Relaxed point defects in Ti5Sn5Ir3Pt2Li3 (I-4m2)

Each is one defect in a periodic cell, named by the atoms that it adds and removes. Nearby atoms may have rearranged, and its site needn't be the most stable one. Unless it was free, the lattice is the bulk crystal's, which may come from another functional.

Ir in place of one Ti atom (Ir16Li15Pt10Sn25Ti24, charge -4, atomic moments summing to 0.9 μB), relaxed in r2SCAN+rVV10:
90
Lattice="8.7755 4.3877 0 4.3877 -8.7755 0 2.1939 2.1939 -15.6562" pbc="T T T"
Ti 6.579 -6.577 -15.635
Sn 8.772 -4.382 -15.643
Ti 6.579 -2.19 -15.637
Ti 10.97 -2.182 -15.645
Sn 4.394 0.008 -15.634
Sn 8.778 0.012 -15.647
Sn 13.164 0.011 -15.634
Ti 6.581 2.203 -15.644
Ti 10.976 2.205 -15.64
Sn 8.774 4.403 -15.645
Ir 6.583 -4.363 -14.085
Ir 10.967 -4.376 -14.108
Li 4.394 -2.188 -14.051
Li 8.761 -2.19 -14.09
Li 13.157 -2.183 -14.057
Ir 6.594 -0.002 -14.095
Ir 10.961 0.018 -14.091
Li 4.382 2.203 -14.06
Li 8.792 2.207 -14.083
Ir 10.969 4.394 -14.098
Ti 8.778 -4.384 -12.454
Sn 6.595 -2.174 -12.461
Sn 10.922 -2.192 -12.502
Ti 8.777 0.005 -12.463
Ti 13.159 0.003 -12.452
Sn 6.617 2.203 -12.514
Sn 10.968 2.204 -12.462
Ti 8.813 4.406 -12.454
Sn 6.577 -6.533 -12.442
Ti 4.344 0.015 -12.447
Pt 4.406 -2.209 -10.965
Pt 13.034 -2.164 -11.021
Pt 4.513 2.221 -11.024
Pt 8.753 2.173 -10.963
Pt 8.78 -2.18 -10.935
Ir 2.196 0.648 -10.309
Sn 4.4 -4.38 -9.388
Sn 8.742 -4.384 -9.4
Ti 6.597 -2.228 -9.382
Ti 11.006 -2.146 -9.359
Sn 4.559 -0.025 -9.391
Sn 8.795 0.015 -9.407
Ti 6.53 2.203 -9.359
Ti 10.97 2.314 -9.426
Sn 8.607 4.366 -9.412
Li 5.382 -6.606 -8.567
Li 3.362 2.175 -8.586
Ir 10.924 -4.364 -7.774
Li 4.376 -2.207 -7.763
Li 8.776 -2.183 -7.785
Ir 6.654 0.01 -7.764
Ir 10.954 0.018 -7.792
Li 8.792 2.185 -7.775
Ir 6.578 -4.224 -7.708
Ir 2.195 -0.12 -7.646
Ti 4.409 -4.424 -6.257
Ti 8.768 -4.413 -6.261
Ti 8.804 4.443 -6.251
Sn 6.584 -6.537 -6.193
Sn 11.022 -2.175 -6.231
Ti 8.781 0.013 -6.214
Ti 4.345 0.061 -6.244
Sn 6.534 2.213 -6.225
Sn 6.58 -2.12 -6.137
Sn 10.971 2.131 -6.138
Pt 8.81 -2.179 -4.673
Pt 8.745 2.202 -4.669
Pt 4.398 -6.572 -4.636
Pt 4.387 -2.185 -4.643
Pt 4.379 2.203 -4.634
Sn 4.391 -4.374 -3.151
Sn 8.777 -4.366 -3.16
Ti 10.979 -2.186 -3.163
Sn 8.777 0.011 -3.154
Ti 6.573 2.208 -3.162
Sn 8.776 4.388 -3.156
Ti 6.581 -6.575 -3.142
Ti 2.186 -2.186 -3.144
Ti 6.593 -2.184 -3.147
Sn 4.388 0.004 -3.15
Ir 6.586 -4.376 -1.556
Ir 10.97 -4.371 -1.559
Ir 2.193 0.005 -1.554
Ir 6.585 0.012 -1.561
Ir 10.969 0.011 -1.558
Li 4.382 -6.577 -1.548
Li 4.389 -2.188 -1.543
Li 8.789 -2.182 -1.543
Li 4.39 2.21 -1.549
Li 8.77 2.203 -1.541

Pt in place of one Li atom (Ir15Li14Pt11Sn25Ti25, charge -3), loosely relaxed in r2SCAN+rVV10:
90
Lattice="8.7755 4.3877 0 4.3877 -8.7755 0 2.1939 2.1939 -15.6562" pbc="T T T"
Sn 8.775 -4.391 -15.65
Ti 10.966 -2.195 -15.654
Ir 6.576 -4.39 -14.108
Ir 10.974 -4.388 -14.098
Li 4.377 -2.204 -14.098
Li 8.776 -2.176 -14.078
Li 13.157 -2.193 -14.099
Ir 6.579 -0.001 -14.107
Ir 10.967 -0.003 -14.098
Li 4.391 2.18 -14.091
Li 8.776 2.194 -14.104
Ir 10.964 4.38 -14.096
Sn 6.572 -6.583 -12.508
Ti 8.773 -4.379 -12.522
Sn 6.557 -2.198 -12.492
Sn 10.988 -2.197 -12.477
Ti 4.383 -0.018 -12.502
Ti 8.772 0.011 -12.482
Ti 13.157 0.002 -12.487
Sn 6.594 2.188 -12.496
Sn 10.955 2.188 -12.492
Ti 8.775 4.389 -12.481
Pt 8.771 -2.163 -11.081
Pt 4.366 -2.181 -10.99
Pt 13.185 -2.188 -10.98
Pt 4.381 2.127 -11.036
Pt 8.774 2.196 -10.954
Sn 8.798 -4.47 -9.577
Sn 4.437 -4.366 -9.463
Ti 6.575 -6.586 -9.423
Sn 4.352 -0.001 -9.44
Sn 8.777 -0.025 -9.389
Ti 6.577 2.201 -9.425
Ti 10.975 2.215 -9.429
Sn 8.764 4.41 -9.436
Ti 6.658 -2.128 -9.347
Ti 10.897 -2.114 -9.325
Ir 6.495 0.132 -7.851
Ir 11.063 0.132 -7.854
Ir 6.534 -4.467 -7.807
Ir 11.042 -4.436 -7.796
Pt 8.754 -2.563 -7.849
Li 4.371 -2.193 -7.834
Li 13.175 -2.168 -7.829
Ir 2.178 0.016 -7.832
Li 4.393 2.21 -7.819
Li 8.765 2.223 -7.825
Ti 8.789 -0.108 -6.395
Sn 6.587 -6.603 -6.205
Ti 4.418 -4.367 -6.244
Ti 8.776 -4.4 -6.164
Sn 6.59 -2.137 -6.228
Sn 10.961 -2.135 -6.229
Ti 4.375 0.016 -6.235
Sn 6.583 2.201 -6.181
Sn 10.951 2.231 -6.2
Ti 8.754 4.397 -6.229
Pt 4.395 -6.583 -4.684
Pt 4.383 -2.191 -4.687
Pt 8.772 2.216 -4.667
Pt 8.776 -2.224 -4.579
Pt 4.38 2.164 -4.649
Ti 6.577 -6.59 -3.16
Sn 4.38 -4.389 -3.172
Ti 2.19 -2.199 -3.173
Ti 6.578 -2.209 -3.168
Ti 10.97 -2.198 -3.169
Sn 4.389 -0.02 -3.151
Sn 8.771 0.011 -3.198
Ti 6.583 2.185 -3.16
Sn 8.775 4.393 -3.161
Sn 8.774 -4.416 -3.124
Li 4.385 -6.578 -1.554
Ir 6.565 -4.396 -1.56
Ir 10.978 -4.392 -1.559
Li 4.385 -2.207 -1.558
Li 8.774 -2.177 -1.579
Ir 2.191 0 -1.566
Ir 6.587 -0.001 -1.563
Ir 10.962 0.002 -1.573
Li 8.776 2.184 -1.567
Li 4.388 2.173 -1.547
Ti 4.382 -4.39 -0.001
Sn 2.189 -2.198 -0.003
Sn 6.583 -2.198 -0.002
Sn 10.962 -2.193 -0.006
Ti 4.388 -0.007 0
Ti 8.774 -0.004 -0.006
Sn 6.583 2.191 0.001
Ti 8.775 4.384 -0.003

Sn in place of one Ir atom (Ir14Li15Pt10Sn26Ti25, charge +1, atomic moments summing to 1.6 μB), loosely relaxed in r2SCAN+rVV10:
90
Lattice="8.7755 4.3877 0 4.3877 -8.7755 0 2.1939 2.1939 -15.6562" pbc="T T T"
Ir 6.576 -4.392 -14.107
Ir 10.96 -4.392 -14.102
Li 4.375 -2.196 -14.107
Li 8.759 -2.187 -14.114
Li 13.161 -2.196 -14.113
Ir 6.573 -0.003 -14.097
Ir 10.961 -0.001 -14.101
Li 4.382 2.175 -14.107
Li 8.768 2.193 -14.113
Ir 10.961 4.383 -14.097
Sn 6.569 -6.582 -12.504
Ti 8.757 -4.393 -12.535
Sn 6.566 -2.202 -12.505
Sn 10.961 -2.197 -12.524
Ti 4.378 -0.01 -12.499
Ti 8.762 -0.002 -12.503
Ti 13.147 -0.001 -12.513
Sn 6.586 2.192 -12.509
Sn 10.946 2.189 -12.51
Ti 8.772 4.387 -12.501
Pt 4.343 -2.185 -11.001
Pt 8.794 -2.172 -11.007
Pt 13.12 -2.204 -11.004
Pt 4.402 2.165 -11.003
Pt 8.767 2.184 -10.972
Sn 8.95 -4.392 -9.569
Ti 6.586 -6.682 -9.482
Sn 4.33 -4.387 -9.495
Ti 10.969 -2.172 -9.451
Ti 6.588 -2.097 -9.487
Ti 10.954 2.211 -9.459
Sn 8.754 4.381 -9.458
Sn 4.381 -0.004 -9.438
Sn 8.798 -0.004 -9.437
Ti 6.592 2.147 -9.447
Ir 2.178 -0.035 -7.853
Ir 6.586 0.018 -7.86
Li 8.792 2.201 -7.85
Ir 10.995 -4.399 -7.809
Li 4.356 -2.18 -7.843
Li 8.768 -2.246 -7.813
Li 13.157 -2.241 -7.843
Ir 10.962 0.015 -7.835
Li 4.388 2.251 -7.816
Sn 6.751 -4.391 -7.691
Sn 10.987 -2.162 -6.243
Ti 4.374 0.004 -6.241
Ti 8.828 0.007 -6.232
Sn 6.606 2.131 -6.234
Sn 10.96 2.212 -6.227
Ti 8.718 4.36 -6.218
Sn 6.559 -6.777 -6.133
Ti 4.253 -4.387 -6.137
Sn 6.577 -2.005 -6.132
Ti 9.105 -4.396 -6.01
Pt 4.369 -6.605 -4.669
Pt 4.371 -2.181 -4.683
Pt 8.794 -2.172 -4.677
Pt 4.401 2.163 -4.683
Pt 8.777 2.188 -4.703
Sn 4.382 -4.391 -3.152
Ti 2.191 -2.204 -3.165
Ti 10.967 -2.205 -3.165
Sn 8.767 0.011 -3.159
Ti 6.579 2.198 -3.165
Sn 8.776 4.368 -3.155
Ti 6.58 -6.588 -3.14
Sn 8.762 -4.393 -3.125
Ti 6.581 -2.2 -3.143
Sn 4.383 -0.009 -3.148
Li 4.377 -6.591 -1.551
Ir 6.571 -4.389 -1.573
Ir 10.969 -4.391 -1.576
Ir 2.189 -0.003 -1.575
Ir 6.576 -0.002 -1.577
Ir 10.962 -0.004 -1.581
Li 4.378 -2.2 -1.545
Li 8.777 -2.181 -1.542
Li 4.392 2.177 -1.536
Li 8.771 2.188 -1.546
Sn 6.574 -6.587 -0.004
Ti 4.375 -4.392 -0.003
Ti 8.769 -4.39 -0.002
Sn 2.186 -2.2 -0.003
Sn 6.573 -2.194 -0.001
Sn 10.963 -2.196 -0.005
Ti 4.381 -0.007 0
Ti 8.769 -0.001 -0.003
Sn 6.578 2.191 -0.002
Ti 8.772 4.382 -0.003

Sn in place of one Ir atom (Ir14Li15Pt10Sn26Ti25, charge +3, atomic moments summing to 1.6 μB), relaxed in r2SCAN+rVV10:
90
Lattice="8.7755 4.3877 0 4.3877 -8.7755 0 2.1939 2.1939 -15.6562" pbc="T T T"
Sn 8.771 0.002 -15.651
Ir 6.578 -4.391 -14.092
Ir 10.962 -4.39 -14.087
Li 4.369 -2.192 -14.118
Li 8.778 -2.187 -14.123
Li 13.152 -2.206 -14.121
Ir 6.575 0.002 -14.087
Ir 10.968 -0.005 -14.086
Li 4.393 2.178 -14.118
Li 8.771 2.193 -14.109
Ir 10.966 4.378 -14.09
Sn 6.571 -6.584 -12.525
Ti 8.758 -4.393 -12.537
Sn 6.578 -2.2 -12.526
Sn 10.964 -2.198 -12.502
Ti 4.381 -0.008 -12.506
Ti 8.767 0.001 -12.499
Ti 13.159 -0.003 -12.527
Sn 6.584 2.193 -12.496
Sn 10.955 2.188 -12.499
Ti 8.774 4.382 -12.498
Pt 4.379 -2.175 -10.985
Pt 8.775 -2.178 -10.967
Pt 13.149 -2.213 -10.973
Pt 4.381 2.163 -10.98
Pt 8.772 2.189 -10.958
Ti 6.588 -6.769 -9.555
Sn 8.981 -4.403 -9.565
Ti 6.603 -2.008 -9.561
Sn 4.253 -4.38 -9.531
Ti 10.973 -2.183 -9.429
Sn 4.392 -0.008 -9.422
Sn 8.834 0.013 -9.423
Ti 6.599 2.129 -9.441
Ti 10.955 2.238 -9.447
Sn 8.73 4.371 -9.433
Sn 6.658 -4.391 -7.851
Ir 2.182 0 -7.864
Ir 6.598 -0.01 -7.863
Ir 10.969 -4.402 -7.8
Li 4.376 -2.202 -7.83
Li 8.767 -2.205 -7.826
Li 13.169 -2.213 -7.833
Ir 10.983 0.011 -7.801
Li 4.389 2.216 -7.824
Li 8.783 2.193 -7.82
Ti 4.282 -4.383 -6.151
Sn 10.982 -2.181 -6.232
Ti 4.381 0 -6.231
Ti 8.824 0.005 -6.215
Sn 6.599 2.133 -6.229
Sn 10.963 2.231 -6.224
Ti 8.727 4.367 -6.209
Sn 6.554 -6.74 -6.116
Ti 9.014 -4.397 -6.072
Sn 6.572 -2.044 -6.119
Pt 4.36 -6.597 -4.669
Pt 4.366 -2.182 -4.682
Pt 8.792 -2.194 -4.689
Pt 4.4 2.182 -4.697
Pt 8.776 2.188 -4.71
Ti 2.189 -2.202 -3.161
Ti 10.963 -2.201 -3.157
Sn 4.383 -0.002 -3.153
Sn 8.77 0.004 -3.161
Ti 6.58 2.191 -3.162
Sn 8.775 4.37 -3.156
Ti 6.578 -6.582 -3.127
Sn 4.385 -4.388 -3.142
Sn 8.766 -4.395 -3.13
Ti 6.58 -2.203 -3.13
Ir 6.576 -4.388 -1.57
Ir 10.97 -4.396 -1.576
Ir 2.19 0 -1.578
Ir 6.578 -0.006 -1.58
Ir 10.962 -0.005 -1.578
Li 4.376 -6.594 -1.543
Li 4.378 -2.19 -1.539
Li 8.776 -2.188 -1.541
Li 4.395 2.182 -1.535
Li 8.77 2.185 -1.545
Sn 6.579 -6.586 -0.002
Ti 4.378 -4.388 -0.004
Ti 8.774 -4.391 0
Sn 2.188 -2.198 -0.005
Sn 10.964 -2.199 -0.005
Ti 4.385 -0.003 0.001
Ti 8.769 -0.004 -0.003
Sn 6.579 2.186 0
Ti 8.772 4.378 -0.007

Sn in place of one Ir atom (Ir14Li15Pt10Sn26Ti25, charge -1, atomic moments summing to 3.2 μB), loosely relaxed in r2SCAN+rVV10:
90
Lattice="8.7755 4.3877 0 4.3877 -8.7755 0 2.1939 2.1939 -15.6562" pbc="T T T"
Ir 6.579 -4.393 -14.118
Ir 10.967 -4.393 -14.108
Li 4.375 -2.198 -14.1
Li 8.762 -2.188 -14.112
Li 13.17 -2.19 -14.107
Ir 6.58 -0.003 -14.102
Ir 10.964 0.002 -14.105
Li 4.389 2.178 -14.106
Li 8.773 2.192 -14.117
Ir 10.965 4.384 -14.1
Sn 6.585 -6.579 -12.507
Ti 8.766 -4.392 -12.533
Sn 6.57 -2.206 -12.509
Sn 10.97 -2.197 -12.532
Ti 4.384 -0.004 -12.496
Ti 8.766 -0.004 -12.502
Ti 13.153 0.001 -12.499
Sn 6.598 2.193 -12.515
Sn 10.939 2.191 -12.511
Ti 8.777 4.388 -12.497
Pt 4.329 -2.173 -11.019
Pt 8.815 -2.176 -11.033
Pt 13.127 -2.203 -11.013
Pt 4.432 2.171 -11.021
Pt 8.766 2.181 -10.973
Sn 8.953 -4.39 -9.573
Ti 6.567 -6.682 -9.506
Sn 4.34 -4.372 -9.466
Ti 6.562 -2.115 -9.507
Sn 8.757 4.38 -9.454
Ti 10.974 -2.167 -9.445
Sn 4.365 0.004 -9.435
Sn 8.765 -0.016 -9.446
Ti 6.588 2.147 -9.436
Ti 10.955 2.204 -9.444
Ir 10.914 0.011 -7.854
Ir 11.001 -4.409 -7.818
Li 4.372 -2.18 -7.828
Li 8.756 -2.239 -7.825
Li 13.166 -2.23 -7.829
Ir 2.165 -0.039 -7.831
Ir 6.571 0.025 -7.84
Li 4.382 2.231 -7.825
Li 8.787 2.198 -7.845
Sn 6.746 -4.402 -7.735
Ti 4.303 -4.393 -6.181
Sn 10.982 -2.173 -6.239
Ti 4.365 0.001 -6.232
Ti 8.815 0.003 -6.232
Sn 6.598 2.145 -6.227
Sn 10.962 2.195 -6.219
Ti 8.728 4.363 -6.215
Sn 6.552 -6.741 -6.126
Ti 9.053 -4.398 -6.054
Sn 6.573 -2.039 -6.126
Pt 4.365 -2.151 -4.651
Pt 8.791 -2.16 -4.659
Pt 4.402 2.163 -4.666
Pt 8.773 2.189 -4.691
Pt 4.359 -6.639 -4.64
Sn 4.39 -4.394 -3.164
Ti 2.192 -2.204 -3.165
Ti 10.965 -2.203 -3.167
Sn 8.77 0.016 -3.153
Ti 6.578 2.2 -3.165
Ti 6.576 -6.587 -3.144
Sn 8.765 -4.387 -3.133
Ti 6.58 -2.197 -3.147
Sn 4.384 -0.001 -3.135
Sn 8.776 4.361 -3.144
Li 4.376 -6.588 -1.555
Ir 6.576 -4.392 -1.56
Ir 10.969 -4.391 -1.567
Ir 2.191 -0.006 -1.566
Ir 6.581 0.001 -1.568
Ir 10.967 -0.002 -1.574
Li 4.378 -2.205 -1.549
Li 8.779 -2.182 -1.55
Li 4.392 2.186 -1.539
Li 8.773 2.187 -1.544
Sn 6.578 -6.587 -0.004
Ti 4.379 -4.394 -0.005
Ti 8.772 -4.387 -0.003
Sn 2.19 -2.202 0
Sn 6.576 -2.196 -0.004
Sn 10.964 -2.195 -0.004
Ti 4.385 -0.006 -0.002
Ti 8.773 -0.001 -0.003
Sn 6.581 2.194 0
Ti 8.775 4.384 -0.002

Sn in place of one Ir atom (Ir14Li15Pt10Sn26Ti25, charge +2, atomic moments summing to 2.5 μB), relaxed in r2SCAN+rVV10:
90
Lattice="8.7755 4.3877 0 4.3877 -8.7755 0 2.1939 2.1939 -15.6562" pbc="T T T"
Sn 8.775 0.001 -15.653
Ir 6.579 -4.392 -14.095
Ir 10.968 -4.391 -14.094
Li 4.376 -2.192 -14.115
Li 8.778 -2.188 -14.117
Li 13.161 -2.205 -14.118
Ir 6.58 -0.001 -14.093
Ir 10.971 -0.003 -14.092
Li 4.397 2.179 -14.112
Li 8.779 2.193 -14.111
Ir 10.969 4.379 -14.093
Sn 6.581 -6.583 -12.522
Ti 8.775 -4.394 -12.53
Sn 6.582 -2.202 -12.521
Sn 10.97 -2.197 -12.509
Ti 4.388 -0.007 -12.504
Ti 8.773 -0.001 -12.499
Ti 13.164 -0.003 -12.528
Sn 6.597 2.192 -12.504
Sn 10.959 2.188 -12.502
Ti 8.78 4.383 -12.499
Pt 4.378 -2.175 -10.991
Pt 8.787 -2.175 -10.985
Pt 13.151 -2.217 -10.985
Pt 4.404 2.158 -11
Pt 8.778 2.19 -10.961
Ti 6.584 -6.759 -9.551
Sn 4.247 -4.384 -9.537
Sn 8.931 -4.406 -9.546
Ti 6.598 -2.025 -9.55
Ti 10.971 -2.197 -9.435
Sn 4.392 -0.006 -9.426
Sn 8.823 0.009 -9.43
Ti 6.599 2.145 -9.447
Ti 10.958 2.234 -9.446
Sn 8.736 4.374 -9.432
Ir 2.186 -0.016 -7.859
Ir 6.598 0.009 -7.862
Sn 6.594 -4.396 -7.826
Ir 10.976 -4.397 -7.803
Li 4.379 -2.212 -7.83
Li 8.759 -2.211 -7.827
Li 13.175 -2.2 -7.834
Ir 10.969 0.009 -7.809
Li 4.385 2.214 -7.827
Li 8.781 2.194 -7.827
Sn 10.976 -2.188 -6.234
Ti 4.385 -0.001 -6.229
Ti 8.819 0.008 -6.217
Sn 6.594 2.147 -6.229
Sn 10.96 2.228 -6.223
Ti 8.728 4.369 -6.21
Sn 6.554 -6.741 -6.122
Ti 4.232 -4.383 -6.109
Ti 8.976 -4.396 -6.086
Sn 6.576 -2.045 -6.128
Pt 4.358 -6.608 -4.657
Pt 4.365 -2.174 -4.67
Pt 8.796 -2.189 -4.681
Pt 4.4 2.183 -4.692
Pt 8.774 2.188 -4.705
Ti 2.191 -2.203 -3.16
Ti 10.965 -2.2 -3.158
Sn 8.772 0.006 -3.16
Ti 6.58 2.193 -3.163
Sn 8.776 4.364 -3.152
Ti 6.578 -6.585 -3.131
Sn 4.388 -4.389 -3.138
Sn 8.767 -4.393 -3.134
Ti 6.58 -2.197 -3.134
Sn 4.386 0.005 -3.149
Ir 6.579 -4.388 -1.57
Ir 10.969 -4.395 -1.575
Ir 2.192 0 -1.574
Ir 6.581 -0.005 -1.577
Ir 10.963 -0.003 -1.575
Li 4.379 -6.596 -1.546
Li 4.381 -2.189 -1.542
Li 8.779 -2.186 -1.542
Li 4.396 2.186 -1.533
Li 8.773 2.181 -1.544
Sn 6.58 -6.585 0
Ti 4.382 -4.389 -0.003
Ti 8.776 -4.39 -0.001
Sn 2.192 -2.198 -0.003
Sn 10.968 -2.199 -0.006
Ti 4.389 -0.003 0
Ti 8.774 -0.004 -0.003
Sn 6.583 2.188 -0.001
Ti 8.776 4.378 -0.005

Sn in place of one Ir atom (Ir14Li15Pt10Sn26Ti25, charge +4, atomic moments summing to 0.8 μB), relaxed in r2SCAN+rVV10:
90
Lattice="8.7755 4.3877 0 4.3877 -8.7755 0 2.1939 2.1939 -15.6562" pbc="T T T"
Sn 8.777 0 -15.646
Ir 6.582 -4.395 -14.093
Ir 10.968 -4.392 -14.082
Li 4.369 -2.191 -14.123
Li 8.794 -2.188 -14.123
Li 13.158 -2.212 -14.127
Ir 6.577 0.005 -14.088
Ir 10.977 -0.008 -14.082
Li 4.399 2.177 -14.122
Li 8.773 2.191 -14.108
Ir 10.97 4.377 -14.087
Sn 6.577 -6.584 -12.531
Ti 8.766 -4.393 -12.538
Sn 6.587 -2.201 -12.537
Sn 10.982 -2.199 -12.495
Ti 4.388 -0.005 -12.507
Ti 8.771 0 -12.497
Ti 13.175 -0.003 -12.538
Sn 6.582 2.192 -12.491
Sn 10.959 2.186 -12.497
Ti 8.777 4.378 -12.498
Pt 4.386 -2.172 -10.979
Pt 8.79 -2.18 -10.968
Pt 4.368 2.165 -10.967
Pt 8.773 2.193 -10.952
Pt 13.177 -2.217 -10.948
Ti 6.571 -6.754 -9.553
Sn 4.21 -4.375 -9.558
Sn 8.96 -4.401 -9.561
Ti 6.596 -1.927 -9.615
Ti 10.971 -2.203 -9.42
Sn 4.379 0.001 -9.414
Sn 8.85 0.018 -9.418
Ti 6.598 2.123 -9.442
Ti 10.953 2.251 -9.441
Sn 8.711 4.365 -9.418
Sn 6.587 -4.337 -7.878
Ir 2.173 0.016 -7.865
Ir 6.6 -0.003 -7.851
Ir 10.939 -4.407 -7.786
Li 4.394 -2.213 -7.834
Li 8.75 -2.203 -7.834
Li 13.163 -2.21 -7.827
Ir 11.006 0.005 -7.787
Li 4.402 2.203 -7.824
Li 8.773 2.194 -7.811
Sn 10.969 -2.2 -6.233
Ti 4.372 -0.002 -6.228
Ti 8.833 0.006 -6.212
Sn 6.594 2.142 -6.219
Sn 10.962 2.244 -6.231
Ti 8.731 4.369 -6.204
Sn 6.566 -6.71 -6.124
Ti 4.235 -4.386 -6.11
Ti 8.936 -4.4 -6.105
Sn 6.586 -2.014 -6.107
Pt 4.358 -6.591 -4.68
Pt 4.372 -2.206 -4.699
Pt 8.794 -2.218 -4.696
Pt 4.405 2.186 -4.695
Pt 8.78 2.184 -4.713
Ti 2.192 -2.204 -3.161
Ti 10.967 -2.205 -3.153
Sn 4.389 -0.009 -3.16
Sn 8.774 -0.006 -3.166
Ti 6.585 2.183 -3.159
Sn 8.776 4.368 -3.16
Ti 6.579 -6.588 -3.126
Sn 4.391 -4.394 -3.131
Sn 8.77 -4.402 -3.128
Ti 6.582 -2.216 -3.119
Ir 6.58 -4.389 -1.572
Ir 10.974 -4.399 -1.579
Ir 2.194 -0.003 -1.585
Ir 6.583 -0.013 -1.584
Ir 10.964 -0.008 -1.581
Li 4.381 -6.602 -1.54
Li 4.38 -2.189 -1.536
Li 8.781 -2.191 -1.536
Li 4.4 2.175 -1.537
Li 8.774 2.177 -1.546
Sn 6.585 -6.59 -0.002
Ti 4.383 -4.389 -0.003
Ti 8.781 -4.395 0.001
Sn 2.19 -2.2 -0.007
Sn 10.969 -2.202 -0.006
Ti 4.389 -0.005 0
Ti 8.772 -0.008 -0.003
Sn 6.583 2.181 -0.001
Ti 8.777 4.372 -0.01

Sn in place of one Ir atom (Ir14Li15Pt10Sn26Ti25, charge -2, atomic moments summing to 0.8 μB), loosely relaxed in r2SCAN+rVV10:
90
Lattice="8.7755 4.3877 0 4.3877 -8.7755 0 2.1939 2.1939 -15.6562" pbc="T T T"
Ir 6.574 -4.392 -14.131
Ir 10.959 -4.396 -14.113
Li 4.376 -2.206 -14.095
Li 8.745 -2.192 -14.112
Li 13.167 -2.18 -14.102
Ir 6.573 -0.008 -14.103
Ir 10.953 0.003 -14.114
Li 4.371 2.18 -14.102
Li 8.765 2.191 -14.114
Ir 10.959 4.387 -14.102
Sn 6.57 -6.575 -12.495
Ti 8.746 -4.39 -12.529
Sn 6.56 -2.207 -12.5
Sn 10.96 -2.195 -12.542
Ti 4.374 -0.002 -12.49
Ti 8.759 -0.004 -12.505
Ti 13.146 0.004 -12.471
Sn 6.584 2.192 -12.517
Sn 10.937 2.193 -12.513
Ti 8.765 4.391 -12.5
Pt 4.322 -2.175 -11.01
Pt 8.813 -2.175 -11.045
Pt 13.099 -2.191 -11.024
Pt 4.423 2.186 -11.018
Pt 8.757 2.18 -10.986
Sn 8.959 -4.371 -9.569
Ti 6.544 -2.205 -9.476
Ti 10.979 -2.147 -9.455
Sn 8.731 -0.021 -9.461
Sn 8.795 4.385 -9.474
Ti 6.552 -6.547 -9.445
Sn 4.408 -4.373 -9.397
Sn 4.345 0.016 -9.441
Ti 6.584 2.16 -9.434
Ti 10.952 2.186 -9.45
Ir 10.886 0.017 -7.872
Li 8.793 2.197 -7.864
Ir 11.026 -4.406 -7.816
Li 13.141 -2.297 -7.84
Li 8.788 -2.217 -7.819
Li 4.336 -2.129 -7.844
Ir 2.165 -0.074 -7.801
Ir 6.558 0.034 -7.843
Li 4.404 2.233 -7.812
Sn 6.934 -4.358 -7.592
Ti 4.364 -4.403 -6.27
Sn 11.004 -2.139 -6.242
Ti 4.349 0.007 -6.236
Ti 8.808 0.003 -6.242
Sn 6.609 2.132 -6.229
Sn 10.96 2.165 -6.214
Ti 8.732 4.349 -6.214
Sn 6.541 -6.753 -6.147
Sn 6.564 -2.009 -6.148
Ti 9.144 -4.394 -6.01
Pt 4.373 -2.167 -4.67
Pt 8.797 -2.164 -4.671
Pt 4.403 2.161 -4.668
Pt 8.773 2.183 -4.679
Pt 4.365 -6.66 -4.637
Ti 6.577 -6.593 -3.16
Sn 4.383 -4.404 -3.195
Ti 2.194 -2.208 -3.17
Ti 6.581 -2.203 -3.163
Ti 10.968 -2.208 -3.169
Sn 8.766 0.008 -3.152
Ti 6.578 2.199 -3.162
Sn 8.753 -4.39 -3.125
Sn 4.381 -0.011 -3.143
Sn 8.775 4.356 -3.139
Li 4.377 -6.583 -1.559
Ir 6.564 -4.393 -1.566
Ir 10.963 -4.394 -1.57
Li 4.378 -2.218 -1.56
Li 8.773 -2.182 -1.551
Ir 2.191 -0.014 -1.567
Ir 6.574 0.001 -1.569
Ir 10.968 -0.006 -1.58
Li 4.384 2.177 -1.544
Li 8.772 2.186 -1.545
Sn 6.573 -6.59 -0.01
Ti 4.374 -4.398 -0.01
Ti 8.763 -4.39 -0.003
Ti 13.156 -4.389 -0.003
Sn 2.186 -2.206 0
Sn 6.567 -2.197 -0.009
Sn 10.957 -2.195 -0.004
Ti 4.377 -0.012 -0.003
Ti 8.769 -0.001 -0.003
Sn 6.576 2.194 0.001
